Relaxed surfaces of O7Nd6Se2 (P2/m)

Miller indices refer to the conventional cell with roughly a = 6.9 Å, b = 4.0 Å, c = 20.4 Å, beta = 96.4°. A slab's termination, or an adsorbate's site, needn't be the most stable one. Unless it was free, the lattice is the bulk crystal's, which may come from another functional.

A (101) slab (24 Nd, 28 O and 8 Se atoms), relaxed in r2SCAN:
60
Lattice="3.9453 0 0 0 22.7315 0 0 0 27.1009" pbc="T T F"
O 0 3.287 7.983
O 1.973 11.101 8.089
O 0 18.898 8.198
Nd 1.973 4.32 8.545
Se 0 6.733 8.554
Nd 0 12.138 8.714
Se 1.973 14.576 8.695
Nd 1.973 19.987 8.933
Nd 1.973 9.021 9.03
Nd 0 1.211 9.185
Nd 0 16.875 9.167
O 0 21.645 9.293
O 1.973 2.186 9.695
O 0 10.027 9.834
O 1.973 17.897 10.012
O 1.973 4.738 10.916
O 0 12.638 11.031
O 1.973 20.485 11.258
O 0 1.119 11.532
Nd 0 5.811 11.73
Nd 1.973 13.686 11.812
Nd 0 21.478 11.835
Nd 1.973 2.65 11.922
Se 1.973 8.157 11.874
Nd 0 10.521 12.119
Se 0 15.999 12.05
Nd 1.973 18.32 12.308
O 0 3.701 12.896
O 1.973 11.57 12.902
O 0 19.352 13.068
O 0 6.341 14.033
O 1.973 14.123 14.199
O 0 21.991 14.205
Nd 1.973 7.373 14.793
Nd 0 15.172 14.982
Se 0 9.694 15.051
Nd 1.973 0.311 15.179
Se 1.973 17.536 15.227
Nd 0 4.215 15.266
Nd 1.973 12.007 15.289
Nd 0 19.882 15.371
O 0 1.842 15.569
O 1.973 5.207 15.843
O 0 13.055 16.07
O 1.973 20.955 16.185
O 1.973 7.796 17.089
O 0 15.666 17.266
O 1.973 0.775 17.406
O 0 4.048 17.808
Nd 0 1.75 17.916
Nd 0 8.818 17.934
Nd 1.973 16.672 18.071
Nd 1.973 5.706 18.168
Se 1.973 11.117 18.406
Nd 0 13.554 18.387
Se 0 18.96 18.547
Nd 1.973 21.373 18.556
O 0 6.795 18.903
O 1.973 14.592 19.012
O 0 22.406 19.118

A (101) slab (24 Nd, 28 O and 8 Se atoms), relaxed in r2SCAN:
60
Lattice="3.9453 0 0 0 22.7315 0 0 0 27.1034" pbc="T T F"
O 1.973 1.663 7.868
O 0 9.612 8.105
O 1.973 17.595 8.281
O 0 20.898 8.368
Se 1.973 5.194 8.507
Nd 0 2.702 8.595
Nd 1.973 22.306 8.646
Nd 1.973 10.654 8.724
Se 0 13.112 8.708
Nd 0 18.593 8.846
Nd 0 7.52 9.032
Nd 1.973 15.43 9.209
O 0 0.622 9.769
O 1.973 8.531 9.834
O 0 16.385 10
O 0 3.34 10.835
O 1.973 11.168 11.038
O 0 19.051 11.139
Nd 1.973 4.376 11.558
Nd 0 12.225 11.818
Se 0 6.695 11.899
Nd 0 1.155 12.059
Nd 1.973 9.039 12.12
Se 1.973 14.584 12.064
Nd 1.973 20.142 12.215
Nd 0 16.961 12.256
O 0 21.575 12.542
O 1.973 2.191 12.603
O 0 10.094 12.907
O 1.973 18.017 13.127
O 1.973 4.715 13.976
O 0 12.637 14.196
O 1.973 20.541 14.501
O 0 1.156 14.561
Nd 0 5.771 14.847
Nd 1.973 2.59 14.888
Se 1.973 8.147 15.039
Nd 1.973 13.692 14.983
Nd 0 21.576 15.044
Se 0 16.036 15.204
Nd 0 10.507 15.286
Nd 1.973 18.355 15.546
O 0 3.681 15.964
O 1.973 11.563 16.065
O 0 19.392 16.268
O 0 6.346 17.104
O 1.973 14.2 17.27
O 0 22.109 17.335
Nd 1.973 7.301 17.895
Nd 0 15.211 18.071
Nd 0 4.139 18.257
Se 0 9.62 18.396
Nd 1.973 12.077 18.38
Nd 1.973 0.426 18.457
Nd 0 20.029 18.508
Se 1.973 17.538 18.596
O 0 1.833 18.735
O 1.973 5.136 18.822
O 0 13.119 18.999
O 1.973 21.069 19.235

A (001) slab (12 Nd, 14 O and 4 Se atoms), relaxed in r2SCAN:
30
Lattice="3.9453 0 0 0 6.9636 0 0 0 34.9173" pbc="T T F"
O 0 1.44 7.977
Nd 1.973 0.456 8.804
Nd 0 3.511 9.043
O 0 5.827 9.322
O 1.973 2.638 9.665
O 1.973 0.234 11.181
O 0 3.658 11.368
Nd 0 5.996 11.731
Nd 1.973 2.514 12.014
Se 0 1.302 13.939
Se 1.973 4.884 13.902
Nd 0 3.682 15.943
Nd 1.973 0.182 15.98
O 1.973 2.504 16.557
O 0 5.978 16.589
O 0 3.689 18.328
O 1.973 0.198 18.36
Nd 1.973 2.52 18.937
Nd 0 5.984 18.974
Se 0 1.401 20.979
Se 1.973 4.782 21.016
Nd 1.973 0.188 22.904
Nd 0 3.67 23.186
O 0 6.008 23.55
O 1.973 2.469 23.736
O 1.973 0.065 25.252
O 0 3.839 25.595
Nd 0 6.155 25.874
Nd 1.973 2.246 26.113
O 0 1.263 26.941

A (102) slab (24 Nd, 28 O and 8 Se atoms), relaxed in r2SCAN:
60
Lattice="3.9453 0 0 0 26.4545 0 0 0 26.0127" pbc="T T F"
Se 0 7.037 7.863
Nd 1.973 9.316 7.946
O 0 3.57 8.186
O 0 10.475 8.153
Nd 1.973 4.717 8.533
Nd 0 18.607 8.831
O 0 13.691 8.913
O 1.973 19.661 8.877
Nd 1.973 14.831 9.456
O 0 16.49 9.463
Nd 0 1.831 9.667
Se 1.973 26.027 9.667
O 1.973 22.651 9.906
Nd 0 11.831 10.145
O 1.973 3.024 10.166
Nd 0 23.733 10.353
O 1.973 5.842 10.634
Se 1.973 9.381 10.743
O 1.973 12.951 10.874
O 0 19.095 11.011
Nd 1.973 20.709 10.991
Nd 0 7.035 11.124
O 1.973 15.772 11.625
O 0 21.856 11.911
Nd 0 16.885 11.982
Nd 1.973 4.056 12.238
O 0 24.77 12.431
Se 0 1.784 12.667
O 0 5.278 12.725
Nd 1.973 25.934 12.93
Nd 1.973 13.843 13.082
O 0 8.044 13.288
Se 0 11.538 13.345
O 0 15.007 13.582
Nd 1.973 9.266 13.775
Nd 0 22.891 14.03
O 0 17.921 14.102
O 1.973 24.004 14.388
Nd 0 6.287 14.889
Nd 1.973 19.068 15.021
O 0 20.681 15.002
O 1.973 0.371 15.139
Se 1.973 3.941 15.269
O 1.973 7.48 15.379
Nd 0 16.043 15.66
O 1.973 10.298 15.846
Nd 0 1.49 15.868
O 1.973 17.125 16.106
Nd 0 11.491 16.345
Se 1.973 13.75 16.345
O 0 23.287 16.55
Nd 1.973 24.946 16.557
O 1.973 20.116 17.136
O 0 26.085 17.1
Nd 0 21.169 17.181
Nd 1.973 8.605 17.479
O 0 9.752 17.826
O 0 2.847 17.86
Nd 1.973 4.005 18.067
Se 0 6.285 18.149

A (101) slab (24 Nd, 28 O and 8 Se atoms), relaxed in RPBE:
60
Lattice="3.9962 0 0 0 23.0115 0 0 0 27.2947" pbc="T T F"
O 0 3.338 7.991
O 1.998 11.235 8.116
O 0 19.115 8.227
Se 0 6.83 8.548
Nd 1.998 4.37 8.559
Se 1.998 14.762 8.707
Nd 0 12.278 8.752
Nd 1.998 20.216 8.969
Nd 1.998 9.133 9.072
Nd 0 1.222 9.217
Nd 0 17.08 9.218
O 0 21.923 9.307
O 1.998 2.206 9.722
O 0 10.148 9.888
O 1.998 18.119 10.074
O 1.998 4.798 10.971
O 0 12.795 11.095
O 1.998 20.75 11.323
O 0 1.124 11.583
Nd 0 5.876 11.807
Se 1.998 8.249 11.948
Nd 1.998 13.849 11.886
Nd 0 21.745 11.903
Nd 1.998 2.689 11.966
Se 0 16.19 12.133
Nd 0 10.651 12.195
Nd 1.998 18.547 12.393
O 0 3.739 12.981
O 1.998 11.706 12.985
O 0 19.583 13.157
O 0 6.414 14.138
O 1.998 14.291 14.31
O 0 22.257 14.314
Nd 1.998 7.449 14.901
Nd 0 15.345 15.099
Se 0 9.807 15.162
Nd 1.998 0.295 15.329
Se 1.998 17.748 15.347
Nd 0 4.252 15.391
Nd 1.998 12.147 15.409
Nd 0 20.12 15.488
O 0 1.861 15.711
O 1.998 5.246 15.971
O 0 13.201 16.2
O 1.998 21.198 16.324
O 1.998 7.878 17.221
O 0 15.849 17.407
O 1.998 0.778 17.573
O 0 4.074 17.988
Nd 0 1.763 18.077
Nd 0 8.916 18.077
Nd 1.998 16.864 18.223
Nd 1.998 5.781 18.325
Nd 0 13.719 18.543
Se 1.998 11.235 18.588
Se 0 19.167 18.747
Nd 1.998 21.627 18.735
O 0 6.881 19.068
O 1.998 14.761 19.179
O 0 22.658 19.304
